Relaxed crystal structures

CoGaAl2 (P-3m1), relaxed in r2SCAN:
{"group": "P-3m1", "cell": {"a": 4.149, "c": 4.516}, "sites": [["Co", "1a", 0, 0, 0], ["Ga", "1b", 0, 0, 0.5], ["Al", "2d", "1/3", "2/3", 0.1097]]}

CoGaAl2 (P42/mnm), relaxed in r2SCAN:
{"group": "P4_2/mnm", "cell": {"a": 6.166, "c": 6.329}, "sites": [["Co", "4f", 0.3486, 0.3486, 0], ["Ga", "4c", 0, 0.5, 0], ["Al", "8j", 0.1561, 0.1561, 0.2589]]}

CoGaAl2 (Pnma), relaxed in r2SCAN:
{"group": "Pnma", "cell": {"a": 6.827, "b": 7.384, "c": 4.472}, "sites": [["Co", "4c", 0.861, 0.25, 0.9396], ["Ga", "4c", 0.011, 0.25, 0.4289], ["Al", "8d", 0.1667, 0.0688, 0.91]]}

CoGaAl2 (Cm), relaxed in r2SCAN:
{"group": "Cm", "cell": {"a": 17.061, "b": 4.022, "c": 7.386, "beta": 115.15}, "sites": [["Co", "2a", 0.294, 0, 0.29], ["Co", "2a", 0.728, 0, 0.7425], ["Co", "2a", 0.0007, 0, 0.1939], ["Co", "2a", 1.0214, 0, 0.8348], ["Al", "2a", 0.5105, 0, 0.0135], ["Ga", "2a", 0.0112, 0, 0.5146], ["Ga", "2a", 0.2728, 0, 0.6378], ["Ga", "2a", 0.753, 0, 0.4058], ["Ga", "2a", 0.1381, 0, 0.171], ["Al", "2a", 0.8846, 0, 0.8604], ["Al", "2a", 0.8091, 0, 0.1208], ["Al", "2a", 0.2117, 0, 0.9117], ["Al", "2a", 0.4233, 0, 0.2411], ["Al", "2a", 0.5978, 0, 0.7849], ["Al", "2a", 0.6, 0, 0.4135], ["Al", "2a", 0.422, 0, 0.6165]]}

CoGaAl2 (C2/m), relaxed in r2SCAN:
{"group": "C2/m", "cell": {"a": 16.963, "b": 4.04, "c": 7.354, "beta": 114.87}, "sites": [["Co", "4i", 0.2815, 0, 0.275], ["Co", "4i", 0.9854, 0, 0.175], ["Al", "2b", 0, 0.5, 0], ["Al", "2c", 0, 0, 0.5], ["Ga", "4i", 0.2635, 0, 0.6179], ["Ga", "4i", 0.5865, 0, 0.3966], ["Al", "4i", 0.1263, 0, 0.1596], ["Al", "4i", 0.7989, 0, 0.1051], ["Al", "4i", 0.412, 0, 0.2279]]}

CoGaAl2 (C2/m), no spin, relaxed in r2SCAN:
{"group": "C2/m", "cell": {"a": 16.797, "b": 4.069, "c": 7.387, "beta": 115.19}, "sites": [["Co", "4i", 0.2823, 0, 0.2793], ["Co", "4i", 0.9856, 0, 0.176], ["Al", "2b", 0, 0.5, 0], ["Al", "2c", 0, 0, 0.5], ["Al", "4i", 0.2533, 0, 0.6088], ["Ga", "4i", 0.5891, 0, 0.3991], ["Ga", "4i", 0.1277, 0, 0.1628], ["Al", "4i", 0.8013, 0, 0.1011], ["Al", "4i", 0.4138, 0, 0.232]]}

CoGaAl2 (P63/mmc), relaxed in r2SCAN:
{"group": "P6_3/mmc", "cell": {"a": 4.113, "c": 7.536}, "sites": [["Co", "2c", "1/3", "2/3", 0.25], ["Ga", "2b", 0, 0, 0.25], ["Al", "4f", "1/3", "2/3", 0.5777]]}

CoGaAl2 (P63cm), relaxed in r2SCAN:
{"group": "P6_3cm", "cell": {"a": 7.109, "c": 7.528}, "sites": [["Co", "6c", 0.3332, 0, 0.75], ["Al", "2a", 0, 0, 0.2618], ["Al", "4b", "1/3", "2/3", 0.2319], ["Ga", "6c", 0.3197, 0, 0.075], ["Al", "6c", 0.3462, 0, 0.4204]]}

CoGaAl2 (P-3m1), no spin, relaxed in r2SCAN:
{"group": "P-3m1", "cell": {"a": 4.113, "c": 7.525}, "sites": [["Co", "2d", "1/3", "2/3", 0.2461], ["Al", "2c", 0, 0, 0.2432], ["Ga", "2d", "1/3", "2/3", 0.577], ["Al", "2d", "1/3", "2/3", 0.9219]]}

CoGaAl2 (Cm), relaxed in r2SCAN:
{"group": "Cm", "cell": {"a": 16.887, "b": 4.051, "c": 7.37, "beta": 114.98}, "sites": [["Co", "2a", 0.282, 0, 0.277], ["Co", "2a", 0.7185, 0, 0.7232], ["Co", "2a", 0.9854, 0, 0.1735], ["Co", "2a", 0.0142, 0, 0.8224], ["Al", "2a", 0.5007, 0, -0.0012], ["Al", "2a", -0.0013, 0, 0.4973], ["Ga", "2a", 0.2604, 0, 0.6177], ["Al", "2a", 0.7424, 0, 0.3916], ["Ga", "2a", 0.5875, 0, 0.3975], ["Ga", "2a", 0.4121, 0, 0.6018], ["Ga", "2a", 0.1275, 0, 0.1604], ["Al", "2a", 0.8735, 0, 0.8395], ["Al", "2a", 0.7997, 0, 0.1035], ["Al", "2a", 0.1999, 0, 0.8958], ["Al", "2a", 0.4125, 0, 0.2262], ["Al", "2a", 0.5869, 0, 0.7666]]}

CoGaAl2 (Cm), no spin, relaxed in r2SCAN:
{"group": "Cm", "cell": {"a": 16.97, "b": 4.053, "c": 7.339, "beta": 114.97}, "sites": [["Co", "2a", 0.282, 0, 0.277], ["Co", "2a", 0.7187, 0, 0.7256], ["Co", "2a", 0.9857, 0, 0.1748], ["Co", "2a", 0.0145, 0, 0.8261], ["Al", "2a", 0.5007, 0, 0.001], ["Ga", "2a", 0.0005, 0, 0.5005], ["Ga", "2a", 0.2594, 0, 0.6165], ["Al", "2a", 0.7435, 0, 0.3923], ["Ga", "2a", 0.5899, 0, 0.3968], ["Ga", "2a", 0.4111, 0, 0.6037], ["Al", "2a", 0.1277, 0, 0.1633], ["Al", "2a", 0.8734, 0, 0.8409], ["Al", "2a", 0.799, 0, 0.104], ["Al", "2a", 0.2014, 0, 0.8982], ["Al", "2a", 0.4126, 0, 0.2293], ["Al", "2a", 0.5883, 0, 0.7718]]}

CoAl3 (P42/mnm), no spin, relaxed in r2SCAN:
{"group": "P4_2/mnm", "cell": {"a": 6.215, "c": 6.196}, "sites": [["Co", "4f", 0.3504, 0.3504, 0], ["Al", "4c", 0, 0.5, 0], ["Al", "8j", 0.1545, 0.1545, 0.2551]]}

CoAl3 (C2/m), no spin, relaxed in r2SCAN:
{"group": "C2/m", "cell": {"a": 16.841, "b": 4.052, "c": 7.43, "beta": 115.92}, "sites": [["Co", "4i", 0.0122, 0, 0.322], ["Co", "4i", 0.2834, 0, 0.7772], ["Al", "2a", 0, 0, 0], ["Al", "2d", 0, 0.5, 0.5], ["Al", "4i", 0.1285, 0, 0.6619], ["Al", "4i", 0.1998, 0, 0.3988], ["Al", "4i", 0.2441, 0, 0.0984], ["Al", "4i", 0.4088, 0, 0.1018], ["Al", "4i", 0.414, 0, 0.7288]]}
